Relaxed structures from a DFT study of interstitial H in amorphous InGaZnO4 of low density (5.24 g/cm³)

They can include metastable forms and reference structures, such as a clean host or a free molecule. Learned potentials proposed many of the starting structures, and made any amorphous part.

A periodic cell (Ga24HIn24O96Zn24, charge +1), relaxed in r2SCAN:
169
Lattice="13.4327 0 0 0 13.4327 0 0 0 13.4327" pbc="T T T"
O 3.048 0.29 0.091
O 3.836 6.272 0.138
O 1.692 2.805 0.373
Zn 7.191 12.483 0.43
Ga 3.41 2.057 0.617
Zn 7.36 3.836 0.587
In 5.741 6.996 0.745
In 1.483 9.94 0.842
O 13.141 5.108 0.946
O 9.914 8.379 0.931
In 9.607 6.35 0.955
O 12.804 9.565 1.003
Ga 8.463 9.429 1.28
O 3.25 10.678 1.544
In 4.202 12.622 1.451
Ga 0.983 3.957 1.635
In 13.019 7.233 1.609
O 7.207 8.132 1.707
O 8.322 5.117 1.796
Zn 2.952 6.59 1.818
O 4.224 1.377 2.105
O 6.428 13.115 2.11
O 6.982 2.818 2.21
O 1.513 7.86 2.189
O 2.267 4.888 2.529
O 11.202 6.135 2.487
Zn 11.684 4.229 2.573
Ga 5.954 1.46 2.701
O 13.209 3.066 2.718
O 4.681 7.371 2.728
Ga 12.489 10.126 2.738
O 8.422 10.594 2.672
O 5.584 10.332 2.908
Ga 6.102 8.591 3.099
O 0.822 10.642 3.085
O 10.198 3.292 3.251
Ga 3.797 10.514 3.307
O 12.395 8.341 3.425
In 8.17 3.977 3.511
O 3.493 12.368 3.535
O 11.259 11.122 3.578
In 6.933 11.775 3.647
Zn 1.41 8.865 3.814
Ga 10.943 7.285 3.963
O 9.282 8.018 4.009
O 0.112 0.186 4.072
Zn 1.505 12.266 4.055
Ga 0.108 2.029 4.216
Zn 2.281 4.488 4.378
In 9.579 10.118 4.38
O 5.948 1.048 4.49
O 3.279 9.236 4.53
Zn 11.954 12.642 4.601
Ga 10.345 2.213 4.707
O 7.044 5.233 4.679
O 1.696 2.702 4.819
O 6.318 8.199 4.862
O 10.409 0.371 5.005
Zn 7.86 6.962 4.984
In 4.407 7.373 5.025
O 8.531 2.572 5.125
Zn 4.385 13.248 5.058
O 8.369 11.631 5.213
O 12.087 2.585 5.336
O 4.065 5.336 5.36
O 5.65 11.798 5.384
O 1.296 5.673 5.712
O 11.361 6.782 5.686
O 0.77 8.886 5.675
H 0.141 9.627 5.746
Ga 7.04 1.758 5.791
O 2.101 11.652 5.843
Zn 5.987 4.816 6.199
In 13.312 7.029 6.157
O 10.305 9.583 6.263
O 12.459 11.618 6.292
Zn 2.029 1.854 6.499
Ga 7.061 11.953 6.508
Ga 9.558 0.211 6.614
O 3.694 0.692 6.598
In 2.837 9.862 6.658
O 7.702 0.326 6.794
O 5.989 2.888 6.798
O 8.477 6.738 6.763
Zn 10.047 7.773 6.931
O 3.597 7.894 6.971
In 2.855 5.226 7.058
O 0.493 0.934 7.201
Ga 11.072 10.902 7.232
In 0.726 12.259 7.259
In 12.326 2.241 7.387
O 10.134 1.824 7.454
O 3.049 3.24 7.487
Ga 4.506 2.135 7.572
O 10.099 12.363 7.839
O 5.829 5.622 8.007
O 1.185 10.113 8.142
O 7.145 11.248 8.13
O 13.034 7.515 8.192
O 3.961 10.967 8.231
Zn 3.617 12.944 8.251
O 12.892 3.934 8.515
In 7.455 7.025 8.495
O 2.25 6.008 8.822
O 11.555 9.969 8.768
O 9.447 7.994 8.92
Ga 13.235 9.2 8.934
Ga 9.179 2.179 9
In 4.168 7.391 9.017
O 6.003 8.365 9.034
Zn 5.716 10.272 9.035
O 1.775 12.645 9.031
O 4.412 1.102 9.081
In 0.095 5.794 9.241
Zn 8.382 12.175 9.174
Zn 6.609 4.272 9.271
O 12.19 1.536 9.427
O 7.495 2.571 9.522
Zn 10.964 13.364 9.632
Zn 0.375 0.414 9.766
In 2.475 10.676 9.835
O 9.105 0.445 9.881
Ga 10.114 9.444 9.86
Ga 11.933 3.359 10.083
O 8.165 5.622 10.071
O 12.483 12.368 10.086
O 10.11 3.251 10.168
O 11.719 5.479 10.313
O 3.335 8.877 10.333
O 5.103 3.977 10.389
O 9.238 10.945 10.404
Zn 2.533 5.122 10.596
In 9.98 6.594 10.559
O 0.236 9.498 10.711
O 6.055 11.095 10.77
In 4.305 2.159 10.862
O 2.405 3.249 10.939
O 3.97 6.432 10.951
O 0.829 6.035 11.214
O 3.266 12.086 11.234
O 10.61 8.442 11.291
In 7.697 1.247 11.382
Zn 8.845 4.201 11.405
O 5.693 0.672 11.52
O 1.019 0.826 11.563
Ga 5.065 12.395 11.57
O 12.864 3.381 11.723
In 12.702 11.17 11.694
Zn 0.644 7.898 11.821
Ga 1.075 2.608 12.015
Ga 3.645 7.974 12.037
In 4.851 4.895 12.23
Ga 9.247 11.41 12.193
Ga 1.988 12.901 12.312
In 12.419 5.374 12.366
Zn 6.183 10.051 12.398
O 8.058 2.901 12.51
O 10.134 5.522 12.527
O 8.445 13.035 12.56
O 10.943 10.956 12.727
O 5.265 8.485 12.768
O 4.499 2.923 12.912
O 2.103 8.531 12.872
O 0.915 11.539 12.889
O 12.533 7.385 13.013
Zn 11.26 8.975 13.083
O 6.597 5.435 13.151
O 7.985 10.439 13.231
O 5.423 11.841 13.327

A periodic cell (Ga24HIn24O96Zn24, charge +1), relaxed in HSE06:
169
Lattice="13.4327 0 0 0 13.4327 0 0 0 13.4327" pbc="T T T"
O 3.034 0.277 0.117
O 3.819 6.273 0.13
O 1.702 2.803 0.377
Zn 7.193 12.477 0.439
Ga 3.415 2.044 0.614
Zn 7.371 3.826 0.585
In 5.711 7.005 0.739
In 1.486 9.943 0.838
O 13.149 5.102 0.929
O 9.881 8.349 0.917
In 9.632 6.327 0.95
O 12.813 9.579 0.979
Ga 8.443 9.404 1.276
In 4.198 12.618 1.459
Ga 0.975 3.948 1.631
In 13.027 7.216 1.605
O 3.24 10.684 1.558
O 7.176 8.124 1.705
O 8.372 5.082 1.784
Zn 2.947 6.577 1.825
O 4.251 1.362 2.086
O 6.442 13.096 2.132
O 6.994 2.803 2.21
O 1.5 7.849 2.187
O 2.244 4.884 2.533
O 11.215 6.122 2.487
Zn 11.67 4.206 2.564
Ga 5.971 1.446 2.699
O 13.202 3.054 2.706
O 4.664 7.36 2.727
Ga 12.489 10.123 2.71
O 8.426 10.565 2.668
O 5.575 10.311 2.924
Ga 6.076 8.567 3.099
O 0.815 10.637 3.072
O 10.192 3.262 3.24
Ga 3.794 10.515 3.315
O 12.386 8.339 3.386
In 8.177 3.96 3.499
O 3.494 12.367 3.536
O 11.261 11.106 3.564
In 6.943 11.734 3.639
Zn 1.402 8.871 3.806
O 0.101 0.182 4.048
Ga 10.957 7.278 3.956
O 9.301 8.012 4.019
Zn 1.499 12.264 4.037
Ga 0.097 2.02 4.205
Zn 2.253 4.498 4.383
In 9.593 10.105 4.369
O 5.943 1.083 4.49
O 3.27 9.239 4.536
Zn 11.946 12.634 4.589
Ga 10.345 2.203 4.702
O 7.079 5.21 4.68
O 1.681 2.702 4.797
O 6.302 8.173 4.854
O 10.409 0.369 5.015
Zn 7.86 6.954 4.988
Zn 4.413 13.264 5.043
O 8.542 2.572 5.127
In 4.394 7.397 5.058
O 8.367 11.591 5.194
O 12.082 2.581 5.333
O 4.06 5.375 5.389
O 5.675 11.818 5.368
O 1.284 5.669 5.739
O 11.382 6.791 5.679
O 0.751 8.873 5.669
H 0.13 9.614 5.743
Ga 7.053 1.759 5.786
O 2.072 11.636 5.837
Zn 6.01 4.808 6.202
In 13.314 7.029 6.179
O 10.316 9.594 6.255
O 12.454 11.633 6.303
Zn 2.038 1.855 6.471
Ga 7.085 11.954 6.491
Ga 9.578 0.23 6.632
O 3.697 0.692 6.588
In 2.818 9.876 6.668
O 7.725 0.321 6.767
O 5.995 2.873 6.794
O 8.469 6.769 6.772
Zn 10.044 7.787 6.924
O 3.596 7.937 6.99
O 0.483 0.942 7.144
In 2.846 5.216 7.064
Ga 11.072 10.905 7.233
In 0.721 12.282 7.238
In 12.34 2.255 7.381
O 10.151 1.831 7.472
O 3.054 3.24 7.46
Ga 4.506 2.136 7.554
O 10.103 12.366 7.841
O 5.876 5.61 8.008
O 7.143 11.277 8.122
O 13.052 7.523 8.203
O 1.185 10.117 8.162
O 3.955 10.983 8.222
Zn 3.607 12.967 8.25
O 12.891 3.948 8.51
In 7.457 7.023 8.504
O 2.248 6.012 8.81
O 11.548 9.971 8.768
O 9.449 7.993 8.928
Ga 9.193 2.182 9.015
In 4.151 7.427 9.029
O 5.997 8.36 9.018
Ga 13.231 9.213 8.952
Zn 5.732 10.278 9.023
O 1.756 12.652 9.008
O 4.394 1.131 9.076
In 0.088 5.804 9.243
Zn 8.413 12.166 9.164
Zn 6.633 4.285 9.303
O 12.217 1.542 9.411
O 7.517 2.574 9.538
Zn 10.976 13.39 9.657
Zn 0.373 0.397 9.804
In 2.498 10.701 9.814
O 9.112 0.451 9.89
Ga 10.114 9.438 9.867
Ga 11.956 3.356 10.077
O 8.187 5.631 10.085
O 10.14 3.242 10.172
O 12.47 12.384 10.158
O 11.722 5.486 10.313
O 3.312 8.894 10.335
O 5.122 3.993 10.418
O 9.224 10.928 10.413
Zn 2.526 5.144 10.592
In 9.987 6.594 10.555
O 0.178 9.495 10.734
O 6.013 11.089 10.774
In 4.32 2.181 10.851
O 2.421 3.268 10.948
O 3.966 6.448 10.948
O 0.817 6.05 11.201
O 3.253 12.108 11.226
O 10.591 8.43 11.295
In 7.698 1.246 11.383
Zn 8.899 4.185 11.423
O 5.696 0.677 11.49
O 1.041 0.84 11.576
Ga 5.055 12.407 11.57
O 12.887 3.393 11.712
In 12.695 11.167 11.735
Zn 0.627 7.908 11.834
Ga 1.095 2.62 12.018
Ga 3.633 7.981 12.036
In 4.835 4.896 12.245
Ga 9.236 11.402 12.198
Ga 1.985 12.904 12.327
In 12.427 5.375 12.358
Zn 6.17 10.057 12.402
O 8.073 2.889 12.506
O 10.157 5.515 12.526
O 8.437 13.028 12.556
O 10.928 10.942 12.728
O 5.248 8.489 12.768
O 4.483 2.918 12.903
O 2.097 8.542 12.871
O 0.914 11.545 12.899
O 12.524 7.372 13.03
Zn 11.239 8.957 13.089
O 6.556 5.424 13.195
O 7.973 10.435 13.239
O 5.414 11.868 13.329

A periodic cell (Ga24HIn24O96Zn24, net moment 1 μB), relaxed in r2SCAN:
169
Lattice="13.4327 0 0 0 13.4327 0 0 0 13.4327" pbc="T T T"
O 3.078 0.327 0.036
O 3.876 6.263 0.088
O 1.713 2.829 0.343
Zn 7.468 3.872 0.512
Zn 7.232 12.464 0.462
Ga 3.437 2.092 0.561
In 5.788 6.981 0.717
In 1.519 9.941 0.86
O 13.173 5.135 0.961
In 9.671 6.397 1.021
O 9.98 8.428 0.993
O 12.834 9.591 1.068
Ga 8.506 9.44 1.311
In 4.223 12.673 1.417
O 3.295 10.732 1.503
Ga 1.003 3.961 1.622
In 13.054 7.25 1.621
O 7.238 8.145 1.699
O 8.324 5.162 1.771
Zn 2.985 6.583 1.771
O 4.283 1.416 2.034
O 7.075 2.81 2.128
O 1.578 7.921 2.09
O 6.477 13.144 2.134
O 2.276 4.899 2.52
O 11.236 6.128 2.541
Zn 11.713 4.231 2.578
Ga 6.001 1.505 2.669
O 13.223 3.049 2.687
O 4.702 7.376 2.658
O 8.499 10.615 2.697
Ga 12.592 10.086 2.841
O 5.64 10.355 2.861
Ga 6.097 8.596 3.073
O 0.942 10.554 3.125
O 10.215 3.299 3.247
Ga 3.844 10.58 3.268
In 8.192 3.995 3.469
O 12.469 8.286 3.463
O 3.505 12.427 3.494
O 11.335 11.083 3.644
In 6.995 11.767 3.636
Zn 1.512 8.709 3.871
O 0.121 0.164 4.046
Ga 10.994 7.27 4.026
O 9.331 8.015 4.026
Zn 1.512 12.22 4.084
Ga 0.115 2.005 4.184
Zn 2.218 4.509 4.381
H 2.053 7.109 4.394
In 9.629 10.109 4.42
O 5.897 1.233 4.484
O 3.413 9.341 4.521
O 7.058 5.251 4.625
Zn 11.946 12.673 4.604
Ga 10.339 2.221 4.712
O 1.709 2.675 4.767
O 6.301 8.173 4.829
O 10.349 0.371 4.93
Zn 7.869 6.985 4.992
In 4.345 7.407 4.972
Zn 4.393 13.332 4.985
O 8.532 2.634 5.127
O 12.098 2.54 5.323
O 4.037 5.343 5.316
O 8.401 11.635 5.256
O 5.685 11.906 5.313
O 11.427 6.792 5.743
O 0.961 8.859 5.678
Ga 7.041 1.828 5.793
O 1.178 5.527 5.792
O 2.121 11.723 5.876
Zn 5.91 4.863 6.069
In 13.401 7.163 6.14
O 10.328 9.578 6.308
O 12.328 11.885 6.407
Zn 2.004 1.887 6.48
Ga 7.043 12 6.499
Ga 9.544 0.154 6.559
O 3.684 0.71 6.552
In 2.698 9.808 6.601
O 7.691 0.372 6.761
O 8.503 6.751 6.76
O 5.996 2.94 6.872
In 2.848 5.277 7.041
Zn 10.112 7.741 6.988
O 3.585 7.846 6.956
O 0.524 0.97 7.276
Ga 11.059 10.919 7.268
In 0.708 12.261 7.269
O 10.145 1.774 7.392
In 12.331 2.251 7.392
O 3.051 3.273 7.448
Ga 4.462 2.125 7.535
O 5.787 5.661 7.896
O 9.999 12.344 7.86
O 7.058 11.311 8.125
O 13.019 7.543 8.207
O 1.139 10.158 8.154
O 3.927 10.937 8.193
Zn 3.596 12.91 8.173
O 12.879 3.937 8.525
In 7.479 7.013 8.496
O 2.23 6.019 8.816
O 11.546 10.008 8.814
Ga 9.196 2.153 8.928
Zn 6.361 4.095 8.88
O 9.484 7.974 8.945
Ga 13.217 9.216 8.943
O 4.392 1.083 9.039
In 4.181 7.406 8.974
O 6.024 8.365 9.008
Zn 5.669 10.264 9.015
O 1.782 12.654 9.038
In 0.071 5.809 9.219
Zn 8.355 12.136 9.18
O 12.148 1.553 9.433
O 7.544 2.695 9.479
Zn 10.944 13.37 9.605
Zn 0.366 0.445 9.729
In 2.474 10.677 9.815
O 9.062 0.457 9.865
Ga 10.113 9.424 9.885
O 10.077 3.283 10.066
Ga 11.897 3.4 10.091
O 8.159 5.762 10.11
O 12.472 12.399 10.085
O 5.111 3.94 10.3
O 11.716 5.483 10.327
O 3.372 8.886 10.308
O 9.221 10.932 10.422
Zn 2.52 5.139 10.577
In 9.976 6.579 10.709
O 0.262 9.524 10.712
In 4.287 2.142 10.82
O 6.067 11.08 10.76
O 2.402 3.258 10.911
O 3.996 6.43 10.904
Zn 8.415 4.08 10.957
O 0.836 6.056 11.199
O 3.28 12.07 11.235
O 10.601 8.47 11.349
In 7.721 1.182 11.407
O 5.709 0.661 11.453
O 1.027 0.835 11.536
Ga 5.076 12.384 11.551
O 12.862 3.397 11.723
In 12.728 11.195 11.683
Zn 0.705 7.923 11.812
Ga 1.069 2.619 11.986
Ga 3.694 7.977 12.009
In 4.902 4.902 12.14
Ga 9.283 11.395 12.208
Ga 1.998 12.909 12.289
O 8.042 2.922 12.392
In 12.45 5.412 12.382
Zn 6.219 10.057 12.398
O 10.294 5.638 12.648
O 8.495 13.028 12.595
O 5.321 8.474 12.738
O 10.982 10.977 12.736
O 4.52 2.94 12.838
O 2.17 8.582 12.837
O 0.927 11.56 12.899
O 12.627 7.443 13.022
O 6.629 5.435 13.088
Zn 11.323 9 13.124
O 8.01 10.455 13.265
O 5.465 11.877 13.317

A periodic cell (Ga24HIn24O96Zn24, net moment 1 μB), relaxed in HSE06:
169
Lattice="13.4327 0 0 0 13.4327 0 0 0 13.4327" pbc="T T T"
O 3.096 0.325 0.064
O 3.873 6.305 0.067
O 1.72 2.818 0.334
Zn 7.23 12.47 0.449
Zn 7.478 3.876 0.502
Ga 3.446 2.097 0.561
In 5.786 7.003 0.693
In 1.528 9.966 0.862
O 13.203 5.142 0.953
In 9.701 6.385 0.971
O 9.956 8.413 0.958
O 12.853 9.589 1.036
Ga 8.501 9.443 1.281
In 4.231 12.67 1.428
O 3.298 10.734 1.527
Ga 1.03 3.971 1.601
In 13.065 7.272 1.621
O 8.375 5.156 1.745
O 7.228 8.159 1.668
Zn 2.996 6.604 1.765
O 4.287 1.448 2.048
O 7.086 2.822 2.127
O 6.478 13.15 2.129
O 1.559 7.85 2.188
O 2.406 4.821 2.44
Zn 11.736 4.249 2.529
O 11.258 6.159 2.506
Ga 6.016 1.511 2.651
O 13.26 3.079 2.683
O 4.726 7.365 2.663
O 8.504 10.619 2.663
Ga 12.56 10.132 2.778
O 5.644 10.36 2.869
Ga 6.107 8.604 3.045
O 0.897 10.64 3.065
O 10.245 3.331 3.235
Ga 3.859 10.579 3.286
In 8.217 4.005 3.439
O 12.43 8.352 3.453
O 3.529 12.43 3.497
O 11.322 11.138 3.593
In 7.013 11.763 3.609
Zn 1.468 8.847 3.839
O 0.146 0.217 4.031
Ga 10.975 7.298 3.977
O 9.324 8.05 4.007
Zn 1.529 12.262 4.053
Ga 0.137 2.048 4.178
Zn 2.752 4.237 4.189
In 9.651 10.134 4.38
O 5.914 1.271 4.467
O 3.402 9.301 4.5
O 7.071 5.257 4.591
Zn 11.969 12.702 4.578
Ga 10.379 2.278 4.709
O 1.721 2.757 4.79
O 6.334 8.208 4.803
O 10.405 0.434 4.943
Zn 7.881 6.999 4.966
In 4.419 7.437 4.985
Zn 4.444 13.348 4.974
O 8.565 2.668 5.111
O 8.424 11.635 5.21
O 12.14 2.63 5.327
O 3.986 5.367 5.25
O 5.732 11.929 5.291
O 11.354 6.789 5.705
O 1.076 8.711 5.667
Ga 7.08 1.838 5.763
O 2.098 11.67 5.84
H 0.456 4.749 5.928
O 0.974 5.559 5.989
Zn 6.035 4.86 6.104
In 13.225 7.332 6.203
O 10.373 9.597 6.263
O 12.348 11.881 6.377
O 3.705 0.724 6.535
Zn 2.036 1.886 6.48
Ga 7.095 12.013 6.467
Ga 9.588 0.2 6.558
In 2.68 9.778 6.605
O 7.734 0.384 6.718
O 6.031 2.931 6.846
O 8.447 6.779 6.759
O 3.599 7.785 6.943
In 2.884 5.324 7.023
Zn 10.031 7.794 6.963
O 0.515 0.972 7.158
Ga 11.069 10.942 7.245
In 0.723 12.276 7.226
O 10.169 1.808 7.399
In 12.344 2.24 7.393
O 3.096 3.316 7.362
Ga 4.491 2.148 7.509
O 10.019 12.367 7.833
O 5.829 5.639 7.884
O 7.082 11.339 8.098
O 1.138 10.158 8.169
O 3.92 10.942 8.178
Zn 3.6 12.937 8.171
O 12.971 7.597 8.266
O 12.887 3.956 8.485
In 7.462 7.026 8.512
O 2.217 6.022 8.786
O 11.528 10.048 8.805
Ga 9.217 2.167 8.935
Zn 6.405 4.125 8.938
O 9.452 8.009 8.932
O 4.377 1.13 9.019
In 4.143 7.454 9.008
O 5.996 8.371 8.985
Ga 13.198 9.275 9
Zn 5.694 10.288 8.983
O 1.766 12.673 8.997
In 0.071 5.835 9.2
Zn 8.394 12.149 9.156
O 12.197 1.558 9.42
O 7.575 2.704 9.494
Zn 10.961 13.407 9.662
Zn 0.369 0.409 9.784
In 2.493 10.704 9.795
O 9.078 0.476 9.863
Ga 10.103 9.445 9.874
O 10.12 3.275 10.066
Ga 11.934 3.416 10.07
O 8.188 5.761 10.095
O 12.455 12.418 10.184
O 5.125 3.962 10.321
O 11.73 5.486 10.304
O 3.313 8.894 10.333
O 9.209 10.942 10.426
Zn 2.502 5.156 10.561
In 10.001 6.589 10.665
O 6.027 11.092 10.744
In 4.3 2.168 10.808
O 0.22 9.56 10.763
O 2.416 3.27 10.905
O 3.981 6.44 10.903
Zn 8.498 4.085 10.979
O 0.824 6.083 11.177
O 3.265 12.104 11.22
O 10.602 8.466 11.312
O 5.717 0.677 11.416
In 7.725 1.198 11.402
Ga 5.066 12.408 11.544
O 1.048 0.845 11.561
O 12.887 3.416 11.703
Zn 0.691 7.944 11.826
In 12.728 11.218 11.767
Ga 1.087 2.631 11.981
Ga 3.672 7.968 12.038
In 4.886 4.913 12.148
Ga 9.277 11.41 12.207
Ga 2.01 12.923 12.317
O 8.073 2.918 12.395
In 12.464 5.419 12.366
Zn 6.209 10.07 12.374
O 10.307 5.632 12.603
O 8.494 13.044 12.585
O 5.31 8.488 12.724
O 4.512 2.95 12.831
O 10.96 10.967 12.753
O 2.154 8.574 12.881
O 0.936 11.593 12.948
O 12.612 7.429 13.033
O 6.598 5.433 13.107
Zn 11.301 8.978 13.097
O 7.997 10.466 13.246
O 5.455 11.905 13.306

A periodic cell (Ga24HIn24O96Zn24, charge -1), relaxed in r2SCAN:
169
Lattice="13.4327 0 0 0 13.4327 0 0 0 13.4327" pbc="T T T"
O 3.084 0.344 0.017
O 3.828 6.299 0.018
O 1.697 2.822 0.351
Zn 7.448 3.879 0.515
Zn 7.228 12.465 0.459
Ga 3.428 2.107 0.566
In 5.781 7.004 0.668
In 1.526 9.942 0.87
O 13.152 5.131 0.977
In 9.654 6.409 1.034
O 9.967 8.436 0.986
O 12.82 9.62 1.045
Ga 8.489 9.446 1.313
In 4.222 12.687 1.402
O 3.312 10.75 1.5
Ga 0.998 3.966 1.631
In 13.038 7.269 1.625
O 7.239 8.15 1.706
O 8.315 5.158 1.772
Zn 2.971 6.6 1.766
O 4.284 1.426 2.029
O 7.08 2.804 2.127
O 1.548 7.94 2.05
O 6.473 13.146 2.132
O 2.294 4.881 2.507
O 4.712 7.366 2.505
Zn 11.713 4.242 2.578
O 11.213 6.131 2.552
Ga 5.998 1.508 2.672
O 13.223 3.058 2.704
O 8.535 10.654 2.669
Ga 12.602 10.107 2.828
O 5.659 10.332 2.87
Ga 6.044 8.548 3.073
O 0.937 10.612 3.075
O 10.22 3.289 3.24
Ga 3.865 10.617 3.27
O 12.421 8.314 3.432
In 8.198 3.988 3.471
O 3.516 12.465 3.482
O 11.346 11.105 3.643
In 7.004 11.755 3.621
Zn 1.579 8.718 3.851
Ga 10.976 7.284 4.034
O 9.304 8.023 4.039
O 0.129 0.186 4.058
Zn 1.516 12.228 4.076
Ga 0.133 2.027 4.205
H 2.531 6.984 4.205
Zn 2.222 4.564 4.394
In 9.647 10.115 4.403
O 5.894 1.258 4.488
O 3.415 9.419 4.523
Zn 11.962 12.683 4.608
Ga 10.349 2.221 4.71
O 7.084 5.21 4.664
O 1.728 2.69 4.786
O 6.167 8.046 4.813
O 10.358 0.373 4.941
In 4.176 7.314 4.943
Zn 7.816 6.984 5.006
Zn 4.4 13.346 4.983
O 8.543 2.62 5.129
O 8.402 11.62 5.244
O 12.099 2.548 5.335
O 5.698 11.925 5.296
O 4.048 5.19 5.436
O 0.954 8.845 5.645
O 11.447 6.805 5.736
Ga 7.044 1.832 5.802
O 1.107 5.414 5.866
O 2.111 11.742 5.874
Zn 5.906 4.85 6.099
In 0.017 7.141 6.122
O 10.329 9.589 6.301
O 12.321 11.909 6.418
Zn 2.018 1.864 6.484
Ga 7.052 12.001 6.486
Ga 9.555 0.168 6.57
O 3.702 0.696 6.567
In 2.67 9.797 6.573
O 7.7 0.369 6.757
O 8.509 6.794 6.756
O 6.007 2.912 6.917
Zn 10.138 7.747 6.98
O 3.567 7.864 6.971
In 2.784 5.157 7.084
O 0.523 0.969 7.291
Ga 11.057 10.927 7.263
In 0.708 12.259 7.275
O 10.148 1.784 7.408
In 12.339 2.259 7.401
Ga 4.478 2.092 7.576
O 3.021 3.184 7.58
O 5.843 5.659 7.927
O 9.996 12.348 7.865
O 7.06 11.309 8.111
O 13 7.548 8.195
O 1.132 10.167 8.154
O 3.927 10.934 8.193
Zn 3.603 12.89 8.18
O 12.871 3.934 8.547
In 7.493 7.021 8.502
O 2.189 6 8.818
O 11.543 10.022 8.812
Zn 6.385 4.091 8.902
In 4.191 7.41 8.938
Ga 13.212 9.216 8.931
Ga 9.207 2.148 8.951
O 9.503 7.974 8.951
O 6.04 8.373 9.016
Zn 5.665 10.264 9.002
O 1.783 12.653 9.045
O 4.425 1.034 9.073
In 0.051 5.822 9.217
Zn 8.342 12.137 9.182
O 12.143 1.55 9.441
O 7.556 2.683 9.508
Zn 10.945 13.358 9.613
Zn 0.367 0.445 9.723
In 2.477 10.666 9.809
O 9.065 0.45 9.875
Ga 10.117 9.432 9.885
O 10.081 3.276 10.095
Ga 11.9 3.395 10.106
O 8.176 5.763 10.121
O 12.476 12.4 10.097
O 5.124 3.916 10.307
O 11.709 5.486 10.34
O 3.372 8.876 10.286
O 9.214 10.935 10.42
Zn 2.499 5.153 10.58
In 9.981 6.596 10.724
O 0.243 9.517 10.706
O 6.082 11.108 10.738
In 4.277 2.135 10.831
O 2.404 3.27 10.93
O 4 6.423 10.853
Zn 8.432 4.093 10.988
O 0.821 6.064 11.208
O 3.285 12.069 11.23
In 7.719 1.195 11.412
O 10.597 8.49 11.36
O 5.71 0.675 11.492
O 1.033 0.842 11.528
Ga 5.079 12.395 11.544
O 12.857 3.397 11.739
In 12.735 11.188 11.69
Zn 0.702 7.931 11.825
Ga 1.067 2.621 11.993
Ga 3.685 7.959 11.99
In 4.875 4.91 12.124
Ga 9.278 11.402 12.205
Ga 2.002 12.911 12.279
O 8.058 2.924 12.412
In 12.445 5.417 12.393
Zn 6.225 10.064 12.366
O 8.493 13.036 12.597
O 10.284 5.644 12.66
O 5.334 8.474 12.671
O 10.977 10.999 12.731
O 4.514 2.955 12.847
O 2.177 8.639 12.794
O 0.931 11.573 12.901
O 12.616 7.446 13.024
O 6.609 5.43 13.075
Zn 11.32 9.019 13.137
O 8.004 10.457 13.254
O 5.467 11.877 13.307
